Relaxed structures from a DFT study of an N dangling bond (backed by two Si) near the interface of Si2N2O on Si(001)

They can include metastable forms and reference structures, such as a clean host or a free molecule. Learned potentials proposed many of the starting structures, and made any amorphous part.

A reaction's end (H7N50O25Si161, net moment 1 μB), relaxed in r2SCAN:
243
Lattice="11.5491 0 0 0 11.5491 0 -0.0578 0.2343 28.0609" pbc="T T T"
O 7.365 7.466 0.097
N 11.33 0.223 0.165
N 3.508 3.327 0.359
Si 9.497 3.902 0.714
Si 6.545 11.476 0.666
Si 1.384 0.326 0.893
Si 5.11 3.693 0.916
Si 5.905 7.625 0.867
Si 1.369 7.761 0.906
Si 9.703 0.091 0.978
Si 10.479 7.802 0.989
Si 2.08 4.015 1.142
Si 1.897 9.802 2.04
Si 5.816 1.803 2.102
Si 9.62 5.864 2.074
Si 5.966 9.64 2.097
Si 9.522 2.055 2.247
Si 5.586 5.705 2.183
Si 9.755 9.67 2.249
Si 1.669 2.08 2.412
Si 1.919 5.974 2.365
Si 7.641 5.81 3.447
Si 3.897 9.755 3.376
Si 3.805 1.914 3.484
Si 7.621 1.987 3.591
Si 11.467 5.774 3.596
Si 7.784 9.619 3.572
Si 0.088 9.747 3.615
Si 11.354 2.041 3.74
Si 3.825 5.926 3.688
Si 3.82 0.044 4.885
Si 3.824 3.88 4.869
Si 7.659 3.935 4.9
Si 7.673 7.703 4.913
Si 11.523 7.765 4.915
Si 3.858 7.895 4.913
Si 7.688 11.582 4.915
Si 11.5 0.075 5.012
Si 11.463 3.947 5.048
Si 1.914 0.074 6.295
Si 5.744 0.063 6.263
Si 1.915 3.899 6.268
Si 5.729 3.937 6.256
Si 9.529 3.937 6.339
Si 1.913 7.788 6.269
Si 5.757 7.805 6.301
Si 9.592 7.751 6.298
Si 9.567 11.598 6.338
Si 1.901 2.003 7.649
Si 5.737 2.011 7.623
Si 1.921 5.833 7.61
Si 5.716 5.846 7.641
Si 9.562 1.999 7.671
Si 9.57 5.844 7.691
Si 1.882 9.701 7.656
Si 5.744 9.725 7.67
Si 9.56 9.678 7.687
Si 3.813 2.029 9.006
Si 7.637 2.01 9.022
Si 11.512 2.008 8.999
Si -0.007 5.809 8.984
Si 3.799 5.829 9.015
Si 7.631 5.84 9.03
Si 3.808 9.718 9.027
Si 11.512 9.694 9.024
Si 7.641 9.725 9.059
Si -0.018 7.727 10.33
Si 3.794 7.761 10.345
Si 3.794 0.128 10.377
Si 7.64 0.121 10.415
Si 11.511 0.1 10.365
Si 3.78 3.922 10.421
Si 7.637 3.911 10.417
Si 11.521 3.909 10.4
Si 7.623 7.769 10.365
Si 9.591 7.736 11.646
Si 9.6 0.11 11.732
Si 5.696 7.735 11.712
Si 1.886 7.767 11.715
Si 1.872 0.149 11.751
Si 5.693 0.145 11.765
Si 1.859 3.922 11.831
Si 5.699 3.899 11.786
Si 9.59 3.907 11.766
Si 1.828 9.728 13.007
Si 5.646 9.697 12.974
Si 9.61 9.662 12.959
Si 5.712 5.825 13.121
Si 9.55 5.869 13.071
Si 5.691 2.032 13.245
Si 9.643 1.992 13.173
Si 1.866 5.893 13.153
Si 1.873 2.008 13.255
Si 7.628 9.599 14.167
Si 3.731 9.711 14.341
Si 11.475 9.751 14.382
Si 7.709 1.972 14.504
Si 3.816 5.817 14.52
Si 7.648 5.792 14.472
Si 11.432 6.023 14.451
Si 3.769 2.001 14.709
Si 11.51 2.04 14.679
Si 7.629 11.415 15.57
Si 3.675 7.821 15.722
Si 7.459 7.801 15.658
Si 0.012 4.177 15.845
Si 7.815 3.904 15.908
Si 11.287 7.949 15.871
Si 3.774 11.458 15.909
Si 11.43 11.516 15.939
Si 3.809 4.013 16.093
Si 5.826 10.72 16.889
Si 5.558 8.204 17.044
Si 1.756 7.871 17.089
Si 9.191 8.247 17.109
Si 9.358 11.236 17.124
Si 5.904 3.682 17.236
Si 9.765 4.343 17.333
Si 1.807 4.642 17.329
Si 1.812 11.114 17.265
O 9.262 1.114 17.967
N 1.7 6.295 18.043
N 1.888 9.452 17.984
N 9.062 9.77 18.057
N 6.101 2.209 18.272
H 10.138 3.287 18.296
O 5.362 7.277 18.423
O 1.498 3.509 18.496
Si 9.889 6.432 18.531
N 1.941 0.668 18.609
N 6.349 4.708 18.621
N 8.493 7.411 18.613
Si 6.167 0.508 18.727
Si 1.748 2.212 19.422
Si 5.577 6.003 19.433
Si 8.866 1.487 19.48
Si 6.673 3.281 19.508
Si 8.336 8.91 19.457
N 4.873 11.214 19.614
Si 3.329 0.344 19.711
Si 1.176 6.535 19.704
N 11.06 6.984 19.687
Si 1.655 9.449 19.688
N 7.523 0.487 19.864
O 6.837 9.381 19.921
N 3.398 2.059 19.955
N 8.267 3.036 19.981
N 4.18 5.157 20.033
O 0.066 9.613 20.023
N 2.127 7.911 20.347
O 10.153 1.18 20.42
N 2.517 10.629 20.599
Si 4.158 3.41 20.666
Si 10.852 8.361 20.733
Si 5.535 10.002 20.744
O 5.747 3.113 20.849
N 1.395 5.295 20.796
O 6.388 6.522 20.793
N 0.839 2.484 20.947
N 9.215 8.699 20.932
Si 3.052 5.464 21.267
N 4.755 8.575 21.425
Si 7.525 0.322 21.577
Si 10.87 2.066 21.585
Si 8.453 3.261 21.7
O 10.067 3.491 21.795
Si 1.385 3.887 21.8
Si 3.105 8.124 21.814
N 3.104 3.865 21.89
N 6.06 11.123 21.986
Si 5.958 7.442 22.086
H 7.708 4.419 22.167
O -0.008 8.181 22.191
Si 2.442 10.775 22.275
N 8.758 10.954 22.303
N 8.067 1.749 22.482
N 3.067 6.581 22.534
Si 8.7 9.271 22.476
O 3.639 11.735 22.685
N 7.18 8.485 22.756
O 1.097 11.412 22.85
N 2.623 9.26 22.989
Si 5.154 0.319 23.207
N 10.775 1.409 23.205
Si 9.166 0.692 23.394
N 5.193 2.03 23.387
H 6.071 2.529 23.425
N 0.832 4.253 23.441
N 5.408 6.365 23.441
H 6.767 8.868 23.608
Si 11.118 8.063 23.755
Si 0.832 1.078 23.891
O 7.97 6.057 23.86
N 10.552 6.488 23.941
N 9.752 9.112 23.911
N 2.22 2.117 23.961
Si 3.801 5.969 23.997
Si 3.894 2.601 24.301
Si 11.336 5.09 24.424
N 3.516 4.309 24.452
Si 6.546 5.954 24.599
Si 2.215 9.357 24.645
Si 1.91 3.67 24.679
Si 9.227 5.931 24.824
N 0.902 8.21 24.845
N 5.404 11.341 24.805
N 8.531 11.548 24.887
N 9.89 4.34 25.013
H 1.799 10.692 24.955
H 5.206 10.396 25.109
O 6.567 4.453 25.214
Si 9.217 10.02 25.275
N 3.233 6.78 25.415
O 0.578 0.709 25.453
O 3.473 9.295 25.741
O 6.444 7.093 25.768
N 0.688 5.526 25.876
Si 1.533 6.975 25.877
N 4.136 2.064 25.971
Si 5.421 0.956 26.064
N 6.867 1.937 26.131
O 8.087 9.176 26.102
O 8.928 6.671 26.242
N 9.797 1.725 26.311
N 1.639 3.229 26.34
O 10.423 10.48 26.276
Si 8.262 0.965 26.353
Si 9.769 3.42 26.441
Si 10.985 0.468 26.539
Si 6.881 3.606 26.589
Si 7.708 7.69 26.599
Si 3.567 7.943 26.655
Si 2.95 2.423 27.148
Si 0.803 4.411 27.26
N 8.375 3.869 27.356
N 2.004 7.668 27.393
O 5.452 11.638 27.452
O 5.787 4.219 27.569
H 10.02 8.183 27.638
N 10.793 3.97 27.694
O 4.732 8.027 27.733
O 2.414 1.004 27.793
N 8.146 0.275 27.993

A reaction's end (H9N50O25Si161, net moment 1 μB), relaxed in HSE06:
245
Lattice="11.5491 0 0 0 11.5491 0 -0.0578 0.2343 28.0609" pbc="T T T"
O 7.354 7.491 0.097
N 11.333 0.216 0.153
N 3.516 3.317 0.36
Si 9.512 3.899 0.717
Si 6.553 11.489 0.661
Si 1.384 0.323 0.884
Si 5.111 3.684 0.932
Si 5.894 7.632 0.863
Si 1.37 7.754 0.899
Si 9.708 0.092 0.965
Si 10.48 7.801 1.005
Si 2.092 4.007 1.137
Si 1.891 9.799 2.034
Si 5.82 1.799 2.116
Si 9.622 5.859 2.081
Si 5.961 9.65 2.091
Si 9.529 2.052 2.244
Si 5.585 5.707 2.184
Si 9.755 9.676 2.249
Si 1.672 2.075 2.406
Si 1.921 5.969 2.36
Si 7.639 5.807 3.448
Si 3.893 9.758 3.37
Si 3.805 1.909 3.483
Si 7.628 1.986 3.594
Si 11.47 5.771 3.593
Si 7.78 9.62 3.567
Si 0.087 9.747 3.612
Si 11.358 2.04 3.737
Si 3.823 5.926 3.687
Si 3.815 0.042 4.885
Si 3.822 3.877 4.864
Si 7.657 3.933 4.903
Si 7.67 7.703 4.907
Si 11.52 7.764 4.907
Si 3.854 7.898 4.907
Si 7.687 11.579 4.913
Si 11.5 0.075 5.009
Si 11.463 3.945 5.045
Si 1.91 0.073 6.293
Si 5.741 0.061 6.257
Si 1.914 3.897 6.264
Si 5.722 3.93 6.257
Si 9.528 3.936 6.337
Si 1.908 7.789 6.261
Si 5.753 7.803 6.294
Si 9.59 7.75 6.29
Si 9.566 11.596 6.334
Si 1.895 2.001 7.645
Si 5.727 2.002 7.624
Si 1.915 5.833 7.6
Si 5.71 5.845 7.634
Si 1.875 9.699 7.648
Si 9.558 1.996 7.667
Si 9.565 5.844 7.685
Si 5.74 9.723 7.662
Si 9.557 9.675 7.68
Si 3.8 2.018 9.008
Si 7.632 2.007 9.017
Si 11.507 2.006 8.995
Si -0.011 5.809 8.975
Si 3.791 5.829 9.007
Si 7.625 5.84 9.022
Si 3.8 9.716 9.013
Si 11.507 9.692 9.017
Si 7.636 9.724 9.05
Si 11.526 7.726 10.321
Si 3.786 7.764 10.332
Si 3.772 0.111 10.378
Si 7.631 0.118 10.41
Si 11.502 0.096 10.359
Si 3.772 3.92 10.408
Si 7.631 3.911 10.408
Si 11.516 3.91 10.391
Si 7.616 7.77 10.355
Si 9.585 7.734 11.635
Si 9.592 0.111 11.727
Si 5.685 7.742 11.697
Si 1.88 7.761 11.705
Si 1.848 0.123 11.763
Si 5.679 0.147 11.751
Si 1.855 3.913 11.819
Si 5.69 3.905 11.771
Si 9.585 3.908 11.755
Si 9.592 9.659 12.95
Si 1.793 9.698 13.034
Si 5.624 9.702 12.961
Si 5.703 5.835 13.101
Si 1.873 5.886 13.133
Si 9.545 5.871 13.06
Si 1.867 1.998 13.243
Si 5.675 2.036 13.222
Si 9.636 1.996 13.163
Si 7.608 9.62 14.149
Si 3.717 9.706 14.338
Si 7.633 5.813 14.447
Si 11.443 6.004 14.422
Si 11.424 9.72 14.418
Si 7.689 2 14.474
Si 3.816 5.813 14.509
Si 3.763 1.999 14.695
Si 11.509 2.041 14.664
Si 7.611 11.446 15.54
Si 7.454 7.825 15.638
Si 3.679 7.817 15.716
Si 0.016 4.174 15.826
Si 7.812 3.93 15.871
Si 11.295 7.885 15.896
Si 3.767 11.456 15.899
Si 11.427 11.522 15.933
Si 3.809 4.007 16.08
Si 5.824 10.724 16.872
Si 5.564 8.21 17.029
Si 1.771 7.856 17.097
Si 9.188 8.283 17.095
Si 9.341 11.288 17.091
Si 5.914 3.68 17.218
Si 9.744 4.454 17.258
Si 1.807 4.638 17.322
Si 1.813 11.107 17.265
O 9.259 1.144 17.957
N 1.727 6.288 18.04
N 1.893 9.445 17.977
N 9.047 9.821 18.001
H 10.029 3.333 18.173
N 6.111 2.212 18.257
O 5.383 7.27 18.398
O 1.501 3.494 18.478
N 8.616 7.468 18.545
N 1.952 0.657 18.611
N 6.35 4.705 18.607
Si 6.178 0.512 18.713
Si 9.677 6.193 18.998
Si 1.751 2.207 19.418
Si 5.567 5.995 19.413
Si 8.37 8.96 19.414
Si 8.864 1.497 19.473
Si 6.671 3.279 19.499
N 11.084 7.046 19.641
N 4.89 11.219 19.597
Si 3.345 0.345 19.703
Si 1.172 6.546 19.688
Si 1.683 9.454 19.685
N 7.529 0.485 19.852
O 6.858 9.383 19.897
N 3.398 2.057 19.95
N 8.261 3.033 19.983
N 4.172 5.151 20.011
O 0.108 9.657 20.043
N 2.141 7.912 20.338
O 10.151 1.184 20.408
Si 4.154 3.416 20.649
N 2.562 10.621 20.599
Si 10.883 8.393 20.708
Si 5.555 10.006 20.727
O 5.739 3.117 20.832
N 1.39 5.302 20.784
O 6.375 6.512 20.773
N 0.834 2.49 20.936
N 9.244 8.752 20.886
Si 3.046 5.469 21.245
H 9.056 5.977 21.255
N 4.775 8.579 21.409
Si 7.533 0.319 21.566
Si 10.867 2.061 21.577
Si 8.446 3.244 21.7
O 10.057 3.474 21.8
Si 1.382 3.892 21.789
Si 3.125 8.13 21.795
N 3.1 3.873 21.873
H 9.369 6.093 21.925
N 6.067 11.123 21.975
Si 5.966 7.436 22.068
H 7.67 4.366 22.199
O -0.025 8.172 22.184
Si 2.464 10.773 22.273
N 8.76 10.953 22.298
Si 8.716 9.272 22.446
N 8.071 1.734 22.476
N 3.096 6.584 22.51
N 7.21 8.461 22.723
O 3.654 11.726 22.708
O 1.12 11.422 22.833
N 2.632 9.253 22.978
Si 5.172 0.319 23.207
N 10.781 1.395 23.191
Si 9.172 0.687 23.384
N 5.198 2.029 23.386
H 6.07 2.537 23.415
N 0.83 4.261 23.433
N 5.422 6.375 23.441
H 6.829 8.8 23.604
Si 11.118 8.066 23.749
Si 0.839 1.079 23.877
O 7.979 6.052 23.898
N 9.754 9.118 23.894
N 2.217 2.13 23.951
Si 3.81 5.973 23.98
N 10.552 6.496 23.977
Si 3.892 2.602 24.291
N 3.518 4.314 24.436
Si 11.341 5.09 24.428
Si 6.548 5.965 24.614
Si 2.219 9.346 24.631
Si 1.913 3.683 24.672
N 0.907 8.203 24.832
N 5.43 11.349 24.806
Si 9.233 5.932 24.863
H 1.787 10.679 24.93
N 8.544 11.556 24.882
N 9.902 4.346 25.03
H 5.217 10.41 25.113
O 6.558 4.474 25.246
Si 9.223 10.024 25.26
O 0.581 0.702 25.436
N 3.236 6.789 25.398
O 3.468 9.297 25.736
O 6.449 7.116 25.769
N 0.712 5.512 25.867
Si 1.54 6.972 25.863
N 4.139 2.068 25.96
Si 5.434 0.972 26.054
N 6.882 1.948 26.126
O 8.104 9.177 26.091
Si 8.272 0.969 26.349
N 9.809 1.724 26.308
N 1.651 3.227 26.332
O 8.923 6.672 26.274
O 10.428 10.479 26.262
Si 9.783 3.416 26.45
Si 10.99 0.464 26.526
Si 6.895 3.61 26.601
Si 7.709 7.704 26.605
Si 3.562 7.945 26.646
Si 2.956 2.421 27.142
Si 0.817 4.403 27.255
N 8.392 3.864 27.363
N 2.001 7.662 27.383
O 5.462 11.666 27.449
O 5.813 4.201 27.601
N 10.807 3.968 27.698
O 4.718 8.02 27.733
H 10.016 8.182 27.657
O 2.414 1.006 27.79
N 8.151 0.283 27.988

A reaction's end (H9N50O25Si161, net moment 1 μB), relaxed in HSE06:
245
Lattice="11.5491 0 0 0 11.5491 0 -0.0578 0.2343 28.0609" pbc="T T T"
O 7.355 7.467 0.095
N 11.335 0.218 0.165
N 3.518 3.315 0.369
Si 9.515 3.898 0.732
Si 6.558 11.487 0.682
Si 1.388 0.319 0.9
Si 5.114 3.681 0.943
Si 5.901 7.622 0.874
Si 1.368 7.749 0.916
Si 9.712 0.09 0.984
Si 10.482 7.794 1.017
Si 2.095 4.004 1.153
Si 1.895 9.794 2.046
Si 5.825 1.798 2.13
Si 9.627 5.855 2.097
Si 5.968 9.643 2.1
Si 5.591 5.701 2.197
Si 9.535 2.05 2.258
Si 9.758 9.671 2.261
Si 1.678 2.071 2.42
Si 1.925 5.966 2.375
Si 3.899 9.754 3.38
Si 3.81 1.91 3.497
Si 7.643 5.805 3.46
Si 7.634 1.985 3.607
Si 11.475 5.769 3.608
Si 7.785 9.617 3.578
Si 0.092 9.742 3.625
Si 3.829 5.924 3.701
Si 11.364 2.036 3.751
Si 3.827 3.876 4.882
Si 7.662 3.931 4.918
Si 7.675 7.701 4.922
Si 11.526 7.761 4.925
Si 3.861 7.896 4.922
Si 3.823 11.587 4.897
Si 7.692 11.577 4.926
Si 11.507 0.071 5.023
Si 11.47 3.942 5.06
Si 1.918 0.071 6.308
Si 5.747 0.059 6.271
Si 1.92 3.897 6.282
Si 5.73 3.928 6.272
Si 1.915 7.788 6.278
Si 5.759 7.802 6.31
Si 9.595 7.75 6.304
Si 9.572 11.595 6.346
Si 9.535 3.934 6.351
Si 5.734 1.998 7.637
Si 1.922 5.833 7.617
Si 5.717 5.844 7.646
Si 1.903 1.999 7.661
Si 9.566 1.994 7.68
Si 9.572 5.844 7.696
Si 1.884 9.699 7.664
Si 5.744 9.722 7.677
Si 9.563 9.674 7.691
Si 3.809 2.017 9.024
Si 7.64 2.006 9.03
Si 11.514 2.007 9.012
Si -0.007 5.811 8.99
Si 3.8 5.825 9.024
Si 7.633 5.837 9.033
Si 3.808 9.717 9.035
Si 11.514 9.694 9.031
Si 7.644 9.723 9.063
Si -0.016 7.729 10.337
Si 3.779 0.114 10.402
Si 7.638 0.116 10.424
Si 11.51 0.098 10.376
Si 3.783 3.916 10.428
Si 7.64 3.91 10.422
Si 11.523 3.912 10.407
Si 3.795 7.76 10.35
Si 7.625 7.768 10.369
Si 9.592 7.734 11.65
Si 9.599 0.115 11.739
Si 5.697 7.737 11.712
Si 1.887 7.76 11.719
Si 1.854 0.132 11.78
Si 5.692 0.153 11.766
Si 1.864 3.912 11.829
Si 5.704 3.901 11.787
Si 9.591 3.906 11.768
Si 1.802 9.7 13.041
Si 5.631 9.703 12.969
Si 9.599 9.662 12.96
Si 5.717 5.831 13.118
Si 1.886 5.882 13.145
Si 9.554 5.869 13.075
Si 5.692 2.037 13.247
Si 9.645 1.998 13.18
Si 1.872 2.008 13.264
Si 7.615 9.634 14.161
Si 11.454 5.991 14.436
Si 3.725 9.713 14.35
Si 11.431 9.727 14.428
Si 7.71 1.999 14.513
Si 3.828 5.811 14.524
Si 7.651 5.806 14.475
Si 3.773 2.007 14.714
Si 11.509 2.047 14.694
Si 7.44 7.833 15.64
Si 7.627 11.441 15.574
Si 3.676 7.818 15.719
Si 7.832 3.929 15.917
Si 0.033 4.179 15.864
Si 11.32 7.882 15.89
Si 3.77 11.466 15.909
Si 11.442 11.521 15.95
Si 3.823 4.014 16.097
Si 5.822 10.736 16.884
Si 5.547 8.235 17.033
Si 9.223 8.306 17.036
Si 1.782 7.862 17.113
Si 9.37 11.272 17.108
Si 5.92 3.679 17.237
Si 9.78 4.422 17.328
Si 1.833 4.644 17.339
Si 1.825 11.111 17.276
O 9.271 1.119 17.985
N 1.897 9.448 17.997
N 9.086 9.78 18.044
N 1.734 6.297 18.061
H 10.079 3.304 18.246
N 6.105 2.215 18.291
H 7.713 6.956 18.317
O 5.454 7.261 18.408
O 1.525 3.504 18.503
N 1.957 0.656 18.63
N 6.37 4.717 18.635
N 8.59 7.419 18.555
Si 6.173 0.511 18.732
Si 9.728 6.128 19.107
Si 1.759 2.208 19.433
Si 5.539 5.981 19.44
Si 8.866 1.476 19.496
Si 6.673 3.279 19.525
Si 8.369 9.018 19.456
N 11.082 7.069 19.648
N 4.889 11.215 19.619
Si 3.344 0.342 19.724
Si 1.178 6.556 19.698
Si 1.681 9.464 19.7
N 7.534 0.459 19.868
O 6.85 9.37 19.913
N 3.403 2.051 19.975
N 8.259 3.01 20
N 4.148 5.147 20.017
O 0.101 9.667 20.056
H 9.06 5.518 20.265
O 10.153 1.169 20.431
N 2.129 7.92 20.357
N 2.56 10.62 20.62
Si 4.147 3.412 20.672
Si 10.894 8.406 20.735
N 1.37 5.31 20.799
O 6.364 6.512 20.784
Si 5.542 10.01 20.753
N 0.835 2.489 20.944
O 5.738 3.139 20.858
N 9.239 8.724 20.903
Si 3.029 5.47 21.26
N 4.767 8.578 21.421
Si 7.534 0.315 21.587
Si 10.874 2.052 21.592
Si 8.457 3.239 21.714
O 10.068 3.472 21.801
Si 1.371 3.891 21.804
Si 3.116 8.132 21.816
N 3.088 3.877 21.883
N 6.069 11.121 21.997
Si 5.955 7.433 22.086
H 7.713 4.395 22.187
O -0.019 8.194 22.205
Si 2.462 10.773 22.296
N 8.766 10.945 22.308
N 8.076 1.731 22.491
N 3.09 6.584 22.522
Si 8.711 9.265 22.475
N 7.199 8.463 22.733
O 3.656 11.725 22.719
O 1.119 11.424 22.849
N 2.631 9.253 23
Si 5.171 0.322 23.229
N 10.783 1.394 23.205
Si 9.177 0.682 23.403
N 5.193 2.033 23.394
N 0.827 4.252 23.442
N 5.416 6.369 23.445
H 6.068 2.532 23.458
H 6.819 8.799 23.617
Si 11.114 8.059 23.768
Si 0.842 1.081 23.897
O 7.973 6.043 23.865
N 9.748 9.108 23.913
N 2.218 2.131 23.962
Si 3.806 5.971 23.996
N 10.551 6.485 23.956
Si 3.89 2.599 24.311
N 3.516 4.313 24.445
Si 11.337 5.086 24.434
Si 6.553 5.963 24.611
Si 1.91 3.685 24.69
Si 2.212 9.343 24.655
Si 9.226 5.925 24.837
N 0.901 8.196 24.849
N 5.431 11.35 24.823
H 1.773 10.675 24.947
N 8.543 11.553 24.893
N 9.896 4.343 25.027
H 5.219 10.411 25.131
O 6.57 4.476 25.25
Si 9.222 10.024 25.281
N 3.236 6.792 25.405
O 0.584 0.703 25.452
O 6.455 7.123 25.752
O 3.461 9.297 25.756
N 0.718 5.5 25.866
Si 1.54 6.964 25.878
N 4.14 2.066 25.974
Si 5.437 0.973 26.076
N 6.883 1.949 26.132
O 8.102 9.179 26.107
O 8.921 6.671 26.245
N 9.81 1.727 26.31
N 1.652 3.222 26.345
O 10.433 10.481 26.269
Si 8.274 0.972 26.365
Si 10.992 0.468 26.543
Si 9.78 3.42 26.456
Si 6.897 3.611 26.612
Si 7.711 7.698 26.605
Si 3.561 7.942 26.663
Si 2.957 2.417 27.16
Si 0.819 4.398 27.27
N 8.392 3.866 27.372
N 2.002 7.651 27.396
O 5.467 11.666 27.465
O 5.805 4.199 27.603
N 10.805 3.973 27.7
O 4.727 8.01 27.736
H 10.013 8.167 27.667
O 2.415 1 27.798
N 8.156 0.285 27.998

A reaction's end (H7N50O25Si161, net moment 1 μB), relaxed in HSE06:
243
Lattice="11.5491 0 0 0 11.5491 0 -0.0578 0.2343 28.0609" pbc="T T T"
O 7.352 7.48 0.09
N 11.332 0.219 0.16
N 3.514 3.317 0.369
Si 9.509 3.901 0.722
Si 6.553 11.489 0.667
Si 1.383 0.323 0.892
Si 5.11 3.686 0.935
Si 5.896 7.63 0.861
Si 1.365 7.753 0.907
Si 9.707 0.094 0.972
Si 10.476 7.8 1.009
Si 2.089 4.008 1.144
Si 1.89 9.798 2.041
Si 5.821 1.801 2.121
Si 9.622 5.86 2.088
Si 5.964 9.647 2.093
Si 5.586 5.709 2.187
Si 9.53 2.053 2.251
Si 9.755 9.677 2.254
Si 1.672 2.075 2.413
Si 1.92 5.97 2.367
Si 3.895 9.758 3.375
Si 3.806 1.911 3.488
Si 7.639 5.811 3.453
Si 7.629 1.988 3.6
Si 11.47 5.772 3.601
Si 7.781 9.621 3.572
Si 0.087 9.747 3.619
Si 11.359 2.04 3.745
Si 3.825 5.928 3.691
Si 3.819 0.042 4.89
Si 3.825 3.88 4.869
Si 7.661 3.937 4.906
Si 7.672 7.705 4.914
Si 11.522 7.765 4.917
Si 3.857 7.899 4.914
Si 7.689 11.581 4.919
Si 11.503 0.075 5.016
Si 11.466 3.946 5.052
Si 1.914 0.074 6.3
Si 5.743 0.064 6.265
Si 1.918 3.899 6.27
Si 5.728 3.936 6.258
Si 9.531 3.939 6.343
Si 1.911 7.791 6.27
Si 5.756 7.806 6.302
Si 9.592 7.752 6.299
Si 9.568 11.598 6.341
Si 5.735 2.011 7.625
Si 1.92 5.834 7.61
Si 5.715 5.847 7.641
Si 1.901 2.004 7.652
Si 9.562 1.999 7.673
Si 9.569 5.846 7.693
Si 1.881 9.701 7.658
Si 5.743 9.726 7.671
Si 9.56 9.678 7.689
Si 3.811 2.031 9.008
Si 7.637 2.011 9.023
Si 11.511 2.009 9.001
Si -0.007 5.81 8.984
Si 3.798 5.831 9.016
Si 7.63 5.841 9.031
Si 3.806 9.719 9.027
Si 11.511 9.694 9.025
Si 7.64 9.725 9.059
Si -0.018 7.728 10.33
Si 3.792 7.762 10.344
Si 3.791 0.128 10.376
Si 7.638 0.121 10.416
Si 11.509 0.101 10.365
Si 3.776 3.924 10.421
Si 7.635 3.912 10.418
Si 11.519 3.911 10.4
Si 7.622 7.771 10.365
Si 9.59 7.736 11.646
Si 1.87 0.148 11.75
Si 9.599 0.11 11.732
Si 5.693 7.738 11.71
Si 1.884 7.767 11.715
Si 5.69 0.148 11.763
Si 1.855 3.924 11.832
Si 5.696 3.902 11.784
Si 9.588 3.907 11.766
Si 1.826 9.728 13.006
Si 5.641 9.701 12.971
Si 9.611 9.662 12.959
Si 5.708 5.829 13.117
Si 9.547 5.87 13.071
Si 5.686 2.034 13.242
Si 9.641 1.993 13.172
Si 1.861 5.896 13.155
Si 1.871 2.007 13.253
Si 7.624 9.605 14.16
Si 3.728 9.71 14.34
Si 11.475 9.747 14.384
Si 7.704 1.978 14.498
Si 3.813 5.817 14.518
Si 7.642 5.798 14.466
Si 11.426 6.024 14.454
Si 3.766 1.997 14.706
Si 11.509 2.038 14.676
Si 7.451 7.81 15.648
Si 7.623 11.419 15.563
Si 3.668 7.821 15.722
Si 0.008 4.173 15.843
Si 7.806 3.91 15.9
Si 11.275 7.947 15.881
Si 3.77 11.452 15.908
Si 11.43 11.514 15.938
Si 3.806 4.01 16.085
Si 5.824 10.715 16.886
Si 5.555 8.201 17.039
Si 1.748 7.865 17.094
Si 9.181 8.275 17.096
Si 9.352 11.247 17.116
Si 5.9 3.674 17.236
Si 9.755 4.348 17.32
Si 1.805 4.637 17.327
Si 1.813 11.107 17.271
O 9.26 1.117 17.966
N 1.698 6.289 18.042
N 1.885 9.446 17.987
N 9.054 9.787 18.048
N 6.097 2.205 18.269
H 10.107 3.296 18.29
O 5.368 7.263 18.41
O 1.505 3.495 18.486
Si 9.913 6.447 18.501
N 1.949 0.66 18.615
N 6.341 4.697 18.619
N 8.522 7.43 18.589
Si 6.165 0.505 18.727
Si 1.753 2.207 19.424
Si 5.57 5.994 19.427
Si 8.343 8.92 19.447
Si 8.861 1.487 19.478
Si 6.667 3.272 19.507
N 4.877 11.212 19.614
Si 3.332 0.338 19.714
Si 1.18 6.53 19.703
N 11.066 6.98 19.68
Si 1.661 9.442 19.692
N 7.519 0.488 19.862
O 6.844 9.386 19.919
N 3.397 2.052 19.961
N 8.264 3.034 19.975
N 4.176 5.145 20.028
O 0.076 9.604 20.033
N 2.132 7.902 20.346
O 10.148 1.183 20.416
N 2.529 10.618 20.605
Si 4.157 3.408 20.662
Si 10.855 8.351 20.728
Si 5.543 10.006 20.746
O 5.743 3.109 20.846
N 1.4 5.29 20.796
O 6.371 6.517 20.788
N 0.838 2.485 20.942
N 9.221 8.705 20.921
Si 3.054 5.461 21.263
N 4.76 8.58 21.426
Si 7.527 0.323 21.575
Si 10.868 2.065 21.579
Si 8.455 3.254 21.691
O 10.066 3.486 21.787
Si 1.389 3.882 21.802
Si 3.112 8.126 21.808
N 3.107 3.864 21.89
N 6.062 11.128 21.988
Si 5.956 7.44 22.082
H 7.712 4.412 22.164
O -0.021 8.158 22.19
Si 2.448 10.77 22.28
N 8.755 10.953 22.303
N 8.073 1.745 22.475
N 3.085 6.581 22.525
Si 8.702 9.269 22.466
N 7.185 8.478 22.744
O 3.645 11.721 22.703
O 1.11 11.422 22.847
N 2.616 9.251 22.988
Si 5.16 0.319 23.216
N 10.778 1.405 23.195
Si 9.171 0.691 23.386
N 5.191 2.028 23.396
H 6.064 2.533 23.419
N 0.829 4.252 23.439
N 5.412 6.37 23.445
H 6.779 8.852 23.599
Si 11.11 8.056 23.752
Si 0.835 1.084 23.885
O 7.971 6.047 23.868
N 9.751 9.114 23.902
N 2.215 2.13 23.961
Si 3.804 5.972 23.993
N 10.547 6.485 23.96
Si 3.887 2.604 24.302
Si 11.334 5.085 24.426
N 3.513 4.315 24.451
Si 6.549 5.967 24.607
Si 2.202 9.344 24.641
Si 1.908 3.684 24.686
Si 9.223 5.926 24.838
N 0.895 8.194 24.84
N 5.416 11.347 24.814
H 1.762 10.673 24.943
N 8.543 11.558 24.885
N 9.893 4.342 25.026
H 5.192 10.412 25.125
O 6.567 4.478 25.247
Si 9.223 10.027 25.267
O 0.576 0.708 25.444
N 3.231 6.789 25.407
O 3.454 9.298 25.744
O 6.449 7.121 25.757
N 0.712 5.502 25.864
Si 1.534 6.966 25.869
N 4.137 2.07 25.971
Si 5.431 0.973 26.062
N 6.879 1.949 26.13
O 8.104 9.181 26.1
O 8.918 6.671 26.249
N 9.805 1.728 26.315
N 1.648 3.222 26.344
O 10.427 10.483 26.268
Si 8.27 0.971 26.354
Si 10.987 0.469 26.534
Si 9.777 3.42 26.452
Si 6.893 3.612 26.604
Si 7.709 7.703 26.597
Si 3.554 7.946 26.653
Si 2.955 2.419 27.153
Si 0.813 4.401 27.261
N 8.387 3.867 27.37
N 1.994 7.658 27.39
O 5.461 11.666 27.456
O 5.805 4.202 27.6
N 10.802 3.974 27.7
O 4.716 8.021 27.735
H 10.012 8.172 27.66
O 2.416 1.004 27.799
N 8.15 0.285 27.993
